Relaxed structures: P2/c GdTaO4(001) on P43212 SiO2(001)

2 cells of GdTaO4(001) on 1 of SiO2(001), with [110] along [100]; the film is strained by +3.4% and −2.7% in the plane and −0.2% along its normal. The learned potential PET-MAD placed the film on the substrate, for up to three pairs of terminations. DFT then relaxed up to 6 Å on each side of the interface, with the rest of the substrate held and the rest of the film rigid, and the same atoms of each slab alone.

The interface (14 Gd, 110 O, 27 Si and 14 Ta atoms), relaxed in r2SCAN+rVV10:
165
Lattice="7.5179 0 0 0 7.5179 0 0 0 51.2" pbc="T T F"
O 5.362 2.46 6.815
O 1.408 6.568 7.121
O 4.327 6.55 7.136
Si 0.092 6.738 7.942
Si 3.007 6.715 7.889
Si 6.203 2.048 7.991
O 6.999 0.648 8.219
O 2.707 0.671 8.583
O 6.93 5.551 8.697
O 2.679 5.613 9.094
O 6.626 2.971 9.235
O 2.98 3.033 9.68
Si 6.444 4.473 9.838
Si 2.875 1.45 9.963
Si 3.311 4.554 10.112
O 4.925 4.738 10.269
O 4.233 0.964 10.715
O 1.582 1.106 10.872
O 7.46 4.637 11.063
O 2.582 4.826 11.54
O 6.636 0.861 11.656
Si 0.655 0.649 12.099
Si 5.082 0.899 12.084
Si 1.095 5.084 12.119
O 0.88 6.628 12.521
O 4.701 7.082 12.898
O 4.783 2.212 12.972
O 1.024 1.547 13.368
O 0.942 4.195 13.442
O 4.639 4.649 13.819
Si 4.401 3.117 14.244
Si 4.659 6.199 14.235
Si 1.319 2.858 14.254
O 2.869 2.878 14.669
O 3.323 6.575 15.046
O 5.971 6.494 15.121
O 5.306 2.735 15.516
O 0.436 2.817 15.591
O 0.89 6.638 15.968
Si 6.617 2.44 16.403
Si 2.44 6.617 16.383
Si 6.876 6.876 16.393
O 6.638 0.89 16.818
O 2.817 0.436 17.195
O 2.735 5.306 17.27
O 6.575 3.323 17.74
O 6.494 5.971 17.665
O 2.878 2.869 18.117
Si 2.858 1.319 18.532
Si 3.117 4.401 18.542
Si 6.199 4.659 18.551
O 4.649 4.639 18.967
O 4.195 0.942 19.344
O 1.547 1.024 19.419
O 2.212 4.783 19.814
O 7.082 4.701 19.889
O 6.628 0.88 20.265
Si 0.641 0.643 20.69
Si 5.071 0.861 20.681
Si 0.904 5.082 20.696
O 0.89 6.631 21.115
O 4.717 6.972 21.395
O 4.727 2.166 21.585
O 1.006 1.548 21.971
O 0.983 4.197 22.03
O 4.593 4.606 22.642
Si 4.739 6.212 22.82
Si 1.31 2.86 22.853
Si 4.377 3.024 22.91
O 2.841 2.814 23.344
O 6.212 6.479 23.44
O 3.557 6.928 23.678
O 5.291 2.412 24.106
O 0.369 2.867 24.157
O 1.159 6.197 24.427
Si 7.13 6.537 24.75
Si 6.652 2.196 24.929
Si 2.656 6.523 24.976
O 7.088 0.619 25.24
O 3.495 5.423 25.751
O 6.593 5.542 25.901
O 2.361 0.245 26.082
O 6.525 2.819 26.419
O 5.09 0.527 26.886
O 1.354 4.335 26.975
Ta 7.177 4.483 27.467
Ta 3.463 0.577 27.61
Gd 7.189 0.839 27.7
Gd 3.456 4.499 27.675
O 3.245 2.336 28.188
O 7.13 6.157 28.403
O 3.767 6.577 28.807
O 0.019 2.882 28.855
O 5.446 4.199 28.883
O 1.663 0.419 28.977
O 5.769 0.995 29.462
O 2.086 4.729 29.516
Gd 1.915 2.508 30.2
Ta 5.88 2.743 30.185
Gd 5.697 6.262 30.205
Ta 2.06 6.454 30.232
O 4.137 2.761 30.907
O 0.371 6.454 31.019
O 7.31 2.225 31.475
O 3.549 5.998 31.479
O 2.331 0.619 31.604
O 6.095 4.373 31.586
O 5.511 0.107 32.073
O 1.752 3.866 32.073
Ta 3.816 0.155 32.852
Gd 0.171 0.316 32.859
Ta 0.057 3.914 32.852
Gd 3.93 4.075 32.859
O 3.785 1.874 33.618
O 0.026 5.633 33.618
O 0.484 2.426 34.107
O 4.243 6.185 34.107
O 5.862 3.706 34.238
O 2.103 7.465 34.238
O 6.321 0.497 34.722
O 2.562 4.256 34.722
Gd 2.417 2.053 35.483
Ta 6.29 2.216 35.488
Gd 6.176 5.812 35.483
Ta 2.532 5.975 35.488
O 4.593 2.266 36.266
O 0.835 6.025 36.266
O 0.243 1.756 36.753
O 4.002 5.515 36.753
O 2.794 0.165 36.87
O 6.553 3.924 36.87
O 2.205 3.413 37.352
O 5.964 7.172 37.352
Ta 0.509 3.462 38.13
Gd 4.383 3.623 38.137
Ta 4.268 7.221 38.13
Gd 0.624 7.382 38.137
O 4.238 1.421 38.896
O 0.479 5.18 38.896
O 0.913 1.94 39.32
O 4.672 5.699 39.32
O 6.332 3.247 39.558
O 2.573 7.006 39.558
O 6.715 0.017 39.963
O 2.956 3.776 39.963
Gd 2.854 1.585 40.754
Ta 6.752 1.715 40.754
Gd 6.613 5.344 40.754
Ta 2.993 5.474 40.754
O 5.034 1.698 41.553
O 1.275 5.457 41.553
O 0.797 1.326 41.832
O 4.556 5.085 41.832
O 6.872 3.403 42.303
O 3.113 7.162 42.303
O 2.768 2.973 42.65
O 6.527 6.732 42.65
Gd 4.805 3.208 43.34
Gd 1.046 6.967 43.34
Ta 1.01 3.119 43.365
Ta 4.769 6.878 43.365
O 4.779 1 44.223
O 1.02 4.759 44.223
O 0.841 1.639 44.432
O 4.599 5.398 44.432

The strained slab of P2/c GdTaO4(001) alone (14 Gd, 56 O and 14 Ta atoms), relaxed in r2SCAN+rVV10:
84
Lattice="7.5179 0 0 0 7.5179 0 0 0 32" pbc="T T F"
O 1.964 0.514 7.019
O 5.72 4.275 7.019
O 5.04 0.705 7.229
O 1.279 4.464 7.23
Ta 3.414 0.709 8.109
Gd 7.257 0.765 8.069
Gd 3.496 4.524 8.069
Ta 7.171 4.468 8.109
O 3.266 2.478 8.796
O 7.025 6.237 8.796
O 7.469 2.82 9.18
O 3.711 6.579 9.181
O 1.63 0.496 9.617
O 5.389 4.255 9.616
O 5.736 1.001 9.902
O 1.977 4.76 9.902
Gd 1.873 2.552 10.708
Ta 5.772 2.711 10.722
Gd 5.632 6.311 10.708
Ta 2.013 6.47 10.722
O 4.08 2.676 11.504
O 0.321 6.435 11.504
O 7.284 2.263 11.932
O 3.525 6.022 11.932
O 2.26 0.621 12.154
O 6.018 4.38 12.154
O 5.46 0.151 12.583
O 1.701 3.91 12.583
Ta 3.764 0.2 13.362
Gd 0.12 0.361 13.369
Ta 0.005 3.958 13.362
Gd 3.879 4.12 13.369
O 3.734 1.918 14.128
O 7.493 5.677 14.128
O 0.433 2.471 14.617
O 4.191 6.23 14.617
O 5.811 3.751 14.748
O 2.052 7.509 14.748
O 6.269 0.542 15.232
O 2.51 4.301 15.232
Gd 2.365 2.097 15.993
Ta 6.239 2.26 15.998
Gd 6.124 5.856 15.993
Ta 2.48 6.019 15.998
O 4.542 2.31 16.776
O 0.783 6.069 16.776
O 0.192 1.801 17.263
O 3.95 5.56 17.263
O 2.743 0.209 17.38
O 6.502 3.968 17.38
O 2.154 3.458 17.861
O 5.912 7.217 17.861
Ta 0.458 3.506 18.64
Gd 4.331 3.667 18.647
Ta 4.217 7.265 18.64
Gd 0.573 7.426 18.647
O 4.186 1.466 19.406
O 0.427 5.225 19.406
O 0.862 1.984 19.83
O 4.621 5.743 19.83
O 6.28 3.292 20.068
O 2.521 7.05 20.068
O 6.664 0.061 20.473
O 2.905 3.82 20.473
Gd 2.803 1.63 21.264
Ta 6.7 1.76 21.264
Gd 6.562 5.389 21.264
Ta 2.941 5.519 21.264
O 4.982 1.743 22.063
O 1.223 5.502 22.063
O 0.746 1.371 22.343
O 4.505 5.13 22.343
O 6.821 3.448 22.814
O 3.062 7.207 22.814
O 2.717 3.017 23.16
O 6.476 6.776 23.16
Ta 0.958 3.164 23.875
Gd 4.754 3.252 23.851
Ta 4.717 6.923 23.875
Gd 0.995 7.011 23.851
O 4.727 1.044 24.733
O 0.968 4.803 24.733
O 0.789 1.684 24.942
O 4.548 5.442 24.942

The interface (14 Gd, 110 O, 27 Si and 14 Ta atoms), relaxed in r2SCAN+rVV10:
165
Lattice="7.5179 0 0 0 7.5179 0 0 0 51.2" pbc="T T F"
O 5.375 6.281 6.858
O 0.592 6.908 7.234
Si 6.454 6.85 7.773
Si 1.914 6.713 8.042
O 6.214 0.906 8.304
O 0.964 2.485 8.262
O 2.803 0.404 8.503
O 2.409 5.284 8.464
Si 7.017 2.239 8.597
O 6.764 6.007 9.186
O 6.081 3.348 9.261
O 3.204 2.929 9.477
Si 2.874 1.401 9.808
Si 3.009 4.482 9.775
Si 6.018 4.818 9.976
O 4.439 5.111 10.186
O 4.156 0.876 10.636
O 1.549 1.097 10.699
O 1.935 4.715 10.947
O 6.809 4.719 11.388
O 6.627 0.901 11.511
Si 0.643 0.648 11.965
Si 5.066 0.898 11.95
Si 0.752 5.071 11.987
O 0.88 6.628 12.39
O 4.783 2.212 12.841
O 4.701 7.082 12.767
O 1.024 1.547 13.237
O 0.942 4.195 13.311
O 4.639 4.649 13.688
Si 1.319 2.858 14.123
Si 4.401 3.117 14.114
Si 4.659 6.199 14.104
O 2.869 2.878 14.539
O 3.323 6.575 14.916
O 5.971 6.494 14.99
O 5.306 2.735 15.385
O 0.436 2.817 15.46
O 0.89 6.638 15.837
Si 6.617 2.44 16.272
Si 2.44 6.617 16.253
Si 6.876 6.876 16.262
O 6.638 0.89 16.687
O 2.817 0.436 17.064
O 2.735 5.306 17.139
O 6.494 5.971 17.534
O 6.575 3.323 17.609
O 2.878 2.869 17.986
Si 2.858 1.319 18.401
Si 3.117 4.401 18.411
Si 6.199 4.659 18.421
O 4.649 4.639 18.836
O 4.195 0.942 19.213
O 1.547 1.024 19.288
O 2.212 4.783 19.683
O 7.082 4.701 19.758
O 6.628 0.88 20.135
Si 0.645 0.657 20.568
Si 5.07 0.873 20.552
Si 0.905 5.092 20.564
O 0.93 6.646 20.954
O 4.614 7.057 21.349
O 4.774 2.188 21.437
O 0.991 1.567 21.858
O 0.968 4.21 21.898
O 4.635 4.61 22.365
Si 1.325 2.888 22.733
Si 4.409 3.062 22.734
Si 4.93 6.161 22.655
O 6.506 6.338 22.951
O 2.873 2.865 23.149
O 4.051 6.67 23.921
O 5.324 2.568 23.977
O 0.424 2.939 24.072
O 1.432 6.445 24.053
Si 7.348 6.564 24.314
O 7.044 0.599 24.734
Si 6.696 2.164 24.716
Si 2.753 6.968 24.832
O 2.601 0.937 25.373
O 6.899 5.495 25.411
O 6.476 2.576 26.318
O 2.909 6.109 26.261
O 2.086 3.594 26.719
O 5.593 7.436 26.843
Gd 6.072 5.271 27.317
Gd 2.276 1.514 27.38
Ta 2.305 5.077 27.708
Ta 5.997 1.383 27.775
O 0.562 5.684 28.209
O 4.277 1.982 28.272
O 0.27 1.336 28.637
O 4.036 5.1 28.669
O 6.345 3.427 28.969
O 2.589 7.199 28.961
O 1.996 3.469 29.32
O 5.771 7.24 29.361
Ta 0.31 3.178 30.143
Ta 4.064 6.935 30.144
Gd 0.509 7.053 30.137
Gd 4.262 3.318 30.168
O 4.011 1.112 30.934
O 0.258 4.871 30.929
O 0.784 1.683 31.352
O 4.541 5.447 31.368
O 6.152 2.919 31.576
O 2.389 6.672 31.57
O 2.877 3.498 32.02
O 6.636 7.257 32.02
Gd 2.668 1.32 32.806
Ta 6.588 1.435 32.799
Gd 6.427 5.079 32.806
Ta 2.829 5.193 32.799
O 4.869 1.465 33.565
O 1.11 5.224 33.565
O 0.558 1.007 34.054
O 4.316 4.766 34.054
O 6.796 3.147 34.185
O 3.037 6.906 34.185
O 2.487 2.688 34.669
O 6.246 6.447 34.669
Ta 0.768 2.719 35.435
Gd 4.69 2.833 35.43
Ta 4.527 6.477 35.435
Gd 0.931 6.592 35.43
O 4.477 0.657 36.213
O 0.718 4.415 36.213
O 1.228 1.248 36.7
O 4.987 5.007 36.7
O 6.578 2.456 36.817
O 2.819 6.215 36.817
O 3.33 3.045 37.299
O 7.089 6.804 37.299
Gd 3.12 0.867 38.084
Ta 7.04 0.982 38.077
Gd 6.879 4.626 38.084
Ta 3.282 4.741 38.077
O 5.322 1.012 38.843
O 1.563 4.771 38.843
O 1.045 0.578 39.267
O 4.803 4.337 39.267
O 7.255 2.677 39.505
O 3.496 6.436 39.505
O 2.967 2.294 39.91
O 6.726 6.053 39.91
Ta 1.269 2.257 40.701
Gd 5.158 2.396 40.701
Ta 5.028 6.016 40.701
Gd 1.399 6.155 40.701
O 5.045 0.216 41.5
O 1.286 3.975 41.5
O 1.658 0.694 41.779
O 5.417 4.453 41.779
O 7.099 2.137 42.251
O 3.34 5.896 42.251
O 3.77 2.482 42.597
O 0.011 6.241 42.597
Gd 3.535 0.445 43.288
Ta 7.383 0.481 43.312
Ta 3.624 4.24 43.312
Gd 7.294 4.204 43.288
O 5.744 0.471 44.17
O 1.985 4.23 44.17
O 1.345 0.651 44.38
O 5.104 4.41 44.38
